Relaxed crystal structures

NbMoMn3P5 (Pmma), relaxed in r2SCAN+rVV10:
{"group": "Pmma", "cell": {"a": 15.056, "b": 3.314, "c": 5.529}, "sites": [["Nb", "2e", 0.25, 0, 0.4998], ["Mo", "2b", 0, 0.5, 0], ["Mn", "2d", 0, 0.5, 0.5], ["Mn", "4i", 0.163, 0, 0.0163], ["P", "2f", 0.25, 0.5, 0.8489], ["P", "4i", 0.0697, 0, 0.715], ["P", "4j", 0.136, 0.5, 0.2996]]}

NbMoMn3P5 (P63mc), relaxed in r2SCAN+rVV10:
{"group": "P6_3mc", "cell": {"a": 3.305, "c": 29.963}, "sites": [["Nb", "2a", 0, 0, 0], ["Mo", "2a", 0, 0, 0.1085], ["Mn", "2a", 0, 0, 0.2086], ["Mn", "2a", 0, 0, 0.3029], ["Mn", "2a", 0, 0, 0.3973], ["P", "2b", "1/3", "2/3", 0.0561], ["P", "2b", "1/3", "2/3", 0.16], ["P", "2b", "1/3", "2/3", 0.3511], ["P", "2b", "1/3", "2/3", 0.7548], ["P", "2b", "1/3", "2/3", 0.9458]]}

NbMoMn3P5 (Pmc21), no spin, relaxed in r2SCAN+rVV10:
{"group": "Pmc2_1", "cell": {"a": 3.079, "b": 5.771, "c": 28.93}, "sites": [["Mn", "2a", 0, 0.9564, 0.0013], ["Mn", "2b", 0.5, 0.5459, 0], ["P", "2a", 0, 0.313, 0.0348], ["P", "2b", 0.5, 0.8159, 0.0568], ["Mn", "2a", 0, 0.0516, 0.0914], ["Mn", "2b", 0.5, 0.4469, 0.0896], ["P", "2a", 0, 0.6825, 0.1235], ["P", "2b", 0.5, 0.1853, 0.1459], ["Mn", "2a", 0, 0.9509, 0.1809], ["Mn", "2b", 0.5, 0.5409, 0.1801], ["P", "2a", 0, 0.3163, 0.218], ["P", "2b", 0.5, 0.8197, 0.2298], ["Nb", "2a", 0, 0.0021, 0.2855], ["Nb", "2b", 0.5, 0.4902, 0.2847], ["P", "2a", 0, 0.3202, 0.3445], ["P", "2b", 0.5, 0.8203, 0.3442], ["Mo", "2a", 0, -0.0155, 0.4006], ["Mo", "2b", 0.5, 0.5016, 0.3994], ["P", "2a", 0, 0.319, 0.4507], ["P", "2b", 0.5, 0.8178, 0.4626]]}

NbMoMn3P5 (C2221), relaxed in r2SCAN+rVV10:
{"group": "C222_1", "cell": {"a": 5.853, "b": 17.218, "c": 5.818}, "sites": [["Nb", "4b", 0, 0.187, 0.25], ["Mo", "4b", 0, 0.604, 0.25], ["Mn", "4b", 0, 0.0082, 0.25], ["Mn", "4b", 0, 0.4084, 0.25], ["Mn", "4b", 0, 0.794, 0.25], ["P", "4a", 0.6772, 0, 0], ["P", "8c", 0.1595, 0.3003, 0.0146], ["P", "8c", 0.1664, 0.0935, 0.9787]]}

NbMoMn3P5 (R3m), relaxed in r2SCAN+rVV10:
{"group": "R3m", "cell": {"a": 3.333, "c": 44.686}, "sites": [["Nb", "3a", 0, 0, 0], ["Mo", "3a", 0, 0, 0.0721], ["Mn", "3a", 0, 0, 0.1386], ["Mn", "3a", 0, 0, 0.2014], ["Mn", "3a", 0, 0, 0.2649], ["P", "3a", 0, 0, 0.7039], ["P", "3a", 0, 0, 0.773], ["P", "3a", 0, 0, 0.5028], ["P", "3a", 0, 0, 0.899], ["P", "3a", 0, 0, 0.6308]]}

NbMoMn3P5 (P-6m2), relaxed in r2SCAN+rVV10:
{"group": "P-6m2", "cell": {"a": 3.3, "c": 29.986}, "sites": [["Mo", "2g", 0, 0, 0.052], ["Nb", "2g", 0, 0, 0.1605], ["Mn", "2g", 0, 0, 0.2635], ["Mn", "2g", 0, 0, 0.3578], ["Mn", "2g", 0, 0, 0.4526], ["P", "1c", "1/3", "2/3", 0], ["P", "2h", "1/3", "2/3", 0.104], ["P", "2h", "1/3", "2/3", 0.2147], ["P", "2i", "2/3", "1/3", 0.3101], ["P", "2h", "1/3", "2/3", 0.4051], ["P", "1f", "2/3", "1/3", 0.5]]}

MnP (Pnma), relaxed in r2SCAN+rVV10:
{"group": "Pnma", "cell": {"a": 5.207, "b": 3.199, "c": 5.854}, "sites": [["Mn", "4c", 0.004, 0.25, 0.196], ["P", "4c", 0.1857, 0.25, 0.5698]]}

NbMoMn3P5 (Pmn21), relaxed in r2SCAN+rVV10:
{"group": "Pmn2_1", "cell": {"a": 3.264, "b": 57.488, "c": 5.763}, "sites": [["Mn", "2a", 0, 0.0227, 0.0514], ["Mn", "2a", 0, 0.0674, 0.9402], ["Mn", "2a", 0, 0.1123, 0.0493], ["Mn", "2a", 0, 0.1574, 0.954], ["Mn", "2a", 0, 0.2033, 0.0482], ["Mn", "2a", 0, 0.2502, 0.9669], ["Mo", "2a", 0, 0.3019, 0.0022], ["Nb", "2a", 0, 0.3583, 0.9972], ["Mo", "2a", 0, 0.4147, 0.9961], ["Nb", "2a", 0, 0.4709, 0.9971], ["Nb", "2a", 0, 0.5291, 0.9972], ["Mo", "2a", 0, 0.5853, 0.997], ["Nb", "2a", 0, 0.6416, 0.9976], ["Mo", "2a", 0, 0.6982, 0.9911], ["Mn", "2a", 0, 0.7501, 0.0261], ["Mn", "2a", 0, 0.7975, 0.9547], ["Mn", "2a", 0, 0.8434, 0.053], ["Mn", "2a", 0, 0.8893, 0.9393], ["Mn", "2a", 0, 0.9334, 0.0516], ["Mn", "2a", 0, 0.978, 0.9412], ["P", "2a", 0, 0.9944, 0.3214], ["P", "2a", 0, 0.039, 0.6712], ["P", "2a", 0, 0.0839, 0.3204], ["P", "2a", 0, 0.1292, 0.6685], ["P", "2a", 0, 0.1744, 0.3292], ["P", "2a", 0, 0.2219, 0.6678], ["P", "2a", 0, 0.2738, 0.3297], ["P", "2a", 0, 0.3297, 0.3294], ["P", "2a", 0, 0.3876, 0.3279], ["P", "2a", 0, 0.442, 0.3283], ["P", "2a", 0, 0.5, 0.3285], ["P", "2a", 0, 0.558, 0.3283], ["P", "2a", 0, 0.6125, 0.3285], ["P", "2a", 0, 0.6705, 0.3272], ["P", "2a", 0, 0.7236, 0.3285], ["P", "2a", 0, 0.7703, 0.6699], ["P", "2a", 0, 0.8151, 0.3255], ["P", "2a", 0, 0.8601, 0.6804], ["P", "2a", 0, 0.9048, 0.3212], ["P", "2a", 0, 0.9498, 0.6706]]}

NbMoMn3P5 (P3m1), relaxed in r2SCAN+rVV10:
{"group": "P3m1", "cell": {"a": 3.314, "c": 14.868}, "sites": [["Nb", "1a", 0, 0, 0], ["Mn", "1a", 0, 0, 0.2049], ["Mo", "1a", 0, 0, 0.4045], ["Mn", "1a", 0, 0, 0.6069], ["Mn", "1a", 0, 0, 0.7943], ["P", "1b", "1/3", "2/3", 0.1117], ["P", "1c", "2/3", "1/3", 0.2997], ["P", "1c", "2/3", "1/3", 0.5087], ["P", "1b", "1/3", "2/3", 0.7019], ["P", "1c", "2/3", "1/3", 0.8889]]}

NbMoMn3P5 (Pmc21), relaxed in r2SCAN+rVV10:
{"group": "Pmc2_1", "cell": {"a": 3.373, "b": 5.939, "c": 28.929}, "sites": [["Nb", "2a", 0, 0.9948, 0.0005], ["Nb", "2b", 0.5, 0.5008, 0], ["P", "2a", 0, 0.3308, 0.0543], ["P", "2b", 0.5, 0.8274, 0.0563], ["Mn", "2a", 0, 0.0102, 0.104], ["Mn", "2b", 0.5, 0.4851, 0.1033], ["P", "2a", 0, 0.6609, 0.1478], ["P", "2b", 0.5, 0.1711, 0.1549], ["Mo", "2a", 0, 0.9613, 0.203], ["Mo", "2b", 0.5, 0.5397, 0.2036], ["P", "2a", 0, 0.3303, 0.2518], ["P", "2b", 0.5, 0.8381, 0.2589], ["Mn", "2a", 0, 0.0153, 0.3036], ["Mn", "2b", 0.5, 0.4878, 0.3026], ["P", "2a", 0, 0.6713, 0.349], ["P", "2b", 0.5, 0.1699, 0.3522], ["Mn", "2a", 0, 0.9975, 0.3975], ["Mn", "2b", 0.5, 0.5073, 0.3969], ["P", "2a", 0, 0.3343, 0.444], ["P", "2b", 0.5, 0.8332, 0.4451]]}

NbMoMn3P5 (Pnma), relaxed in r2SCAN+rVV10:
{"group": "Pnma", "cell": {"a": 29.93, "b": 3.309, "c": 5.737}, "sites": [["Mn", "4c", -0.0002, 0.25, 0.2501], ["Mn", "4c", 0.0943, 0.25, 0.2496], ["Mn", "4c", 0.9055, 0.25, 0.2494], ["Mo", "4c", 0.196, 0.25, 0.2489], ["Nb", "4c", 0.8043, 0.25, 0.2504], ["P", "4c", 0.0481, 0.25, 0.5829], ["P", "4c", 0.9521, 0.25, 0.9163], ["P", "4c", 0.1427, 0.25, 0.9206], ["P", "4c", 0.8564, 0.25, 0.588], ["P", "4c", 0.2506, 0.25, 0.9154]]}

NbMoMn3P5 (Pmn21), relaxed in r2SCAN+rVV10:
{"group": "Pmn2_1", "cell": {"a": 3.294, "b": 30.032, "c": 5.709}, "sites": [["Nb", "2a", 0, 0.0539, -0.0001], ["Mo", "2a", 0, 0.9463, 0.0021], ["Mo", "2a", 0, 0.1615, 0.0012], ["Nb", "2a", 0, 0.838, 0], ["Mn", "2a", 0, 0.2637, 0.0005], ["Mn", "2a", 0, 0.7365, -0.0001], ["Mn", "2a", 0, 0.358, 0.0001], ["Mn", "2a", 0, 0.6422, 0.0002], ["Mn", "2a", 0, 0.4526, 0.0004], ["Mn", "2a", 0, 0.5474, 0.0005], ["P", "2a", 0, 0.0007, 0.3349], ["P", "2a", 0, 0.1068, 0.3356], ["P", "2a", 0, 0.8919, 0.3338], ["P", "2a", 0, 0.2151, 0.3287], ["P", "2a", 0, 0.7857, 0.3382], ["P", "2a", 0, 0.3101, 0.6675], ["P", "2a", 0, 0.6897, 0.6666], ["P", "2a", 0, 0.4053, 0.3337], ["P", "2a", 0, 0.5947, 0.3336], ["P", "2a", 0, 0.5, 0.6672]]}

NbMoMn3P5 (Pnma), relaxed in r2SCAN+rVV10:
{"group": "Pnma", "cell": {"a": 29.727, "b": 3.351, "c": 5.803}, "sites": [["Mn", "4c", 0, 0.25, 0.2518], ["Nb", "4c", 0.1017, 0.25, 0.2502], ["Mo", "4c", 0.8983, 0.25, 0.2499], ["Mn", "4c", 0.203, 0.25, 0.2486], ["Mn", "4c", 0.7965, 0.25, 0.2484], ["P", "4c", 0.0495, 0.25, 0.5889], ["P", "4c", 0.1545, 0.25, 0.5883], ["P", "4c", 0.2503, 0.25, 0.9166], ["P", "4c", 0.9514, 0.25, 0.9192], ["P", "4c", 0.8452, 0.25, 0.9214]]}

NbMoMn3P5 (P21/m), relaxed in r2SCAN+rVV10:
{"group": "P2_1/m", "cell": {"a": 29.727, "b": 3.352, "c": 5.809, "beta": 89.99}, "sites": [["Mn", "2e", -0.0002, 0.25, 0.253], ["Nb", "2e", 0.1013, 0.25, 0.2477], ["Mn", "2e", 0.2028, 0.25, 0.2515], ["Mo", "2e", 0.3043, 0.25, 0.2499], ["Mn", "2e", 0.406, 0.25, 0.2489], ["Mn", "2e", 0.5002, 0.25, 0.2505], ["Mn", "2e", 0.5943, 0.25, 0.249], ["Nb", "2e", 0.6957, 0.25, 0.25], ["Mn", "2e", 0.7974, 0.25, 0.2534], ["Mo", "2e", 0.8987, 0.25, 0.2482], ["P", "2e", 0.0493, 0.25, 0.5876], ["P", "2e", 0.1533, 0.25, 0.588], ["P", "2e", 0.2512, 0.25, 0.9187], ["P", "2e", 0.3576, 0.25, 0.9212], ["P", "2e", 0.4521, 0.25, 0.5829], ["P", "2e", 0.5476, 0.25, 0.9161], ["P", "2e", 0.6429, 0.25, 0.5877], ["P", "2e", 0.7477, 0.25, 0.5882], ["P", "2e", 0.8454, 0.25, 0.9205], ["P", "2e", 0.952, 0.25, 0.9196]]}

NbMoMn3P5 (Pnnm), relaxed in r2SCAN+rVV10:
{"group": "Pnnm", "cell": {"a": 29.706, "b": 5.815, "c": 3.357}, "sites": [["Mn", "2a", 0, 0, 0], ["Mn", "2d", 0, 0.5, 0.5], ["Nb", "4g", 0.1018, -0.0026, 0], ["Mn", "4g", 0.2033, 0.9986, 0], ["Mn", "4g", 0.2969, -0.0006, 0], ["Mo", "4g", 0.3983, 0.001, 0], ["P", "4g", 0.05, 0.3382, 0], ["P", "4g", 0.1542, 0.3364, 0], ["P", "4g", 0.2501, 0.6657, 0], ["P", "4g", 0.3451, 0.3286, 0], ["P", "4g", 0.4514, 0.3289, 0]]}

NbMoMn3P5 (P21/m), relaxed in r2SCAN+rVV10:
{"group": "P2_1/m", "cell": {"a": 5.829, "b": 3.32, "c": 29.181, "beta": 90.08}, "sites": [["Nb", "2e", 0.2435, 0.25, 0.2855], ["Nb", "2e", 0.2482, 0.25, 0.3966], ["Mo", "2e", 0.2485, 0.25, 0.7137], ["Mo", "2e", 0.2518, 0.25, 0.604], ["Mn", "2e", 0.2045, 0.25, 0.9088], ["Mn", "2e", 0.2064, 0.25, 0.0901], ["Mn", "2e", 0.2531, 0.25, 0.5001], ["Mn", "2e", 0.2778, 0.25, 0.183], ["Mn", "2e", 0.2803, 0.25, 0.8163], ["Mn", "2e", 0.2958, 0.25, 0.9991], ["P", "2e", 0.5804, 0.25, 0.8724], ["P", "2e", 0.5787, 0.25, 0.0551], ["P", "2e", 0.586, 0.25, 0.2354], ["P", "2e", 0.5869, 0.25, 0.4487], ["P", "2e", 0.5844, 0.25, 0.341], ["P", "2e", 0.9176, 0.25, 0.1429], ["P", "2e", 0.9222, 0.25, 0.5498], ["P", "2e", 0.9212, 0.25, 0.9643], ["P", "2e", 0.9235, 0.25, 0.7703], ["P", "2e", 0.9245, 0.25, 0.6588]]}
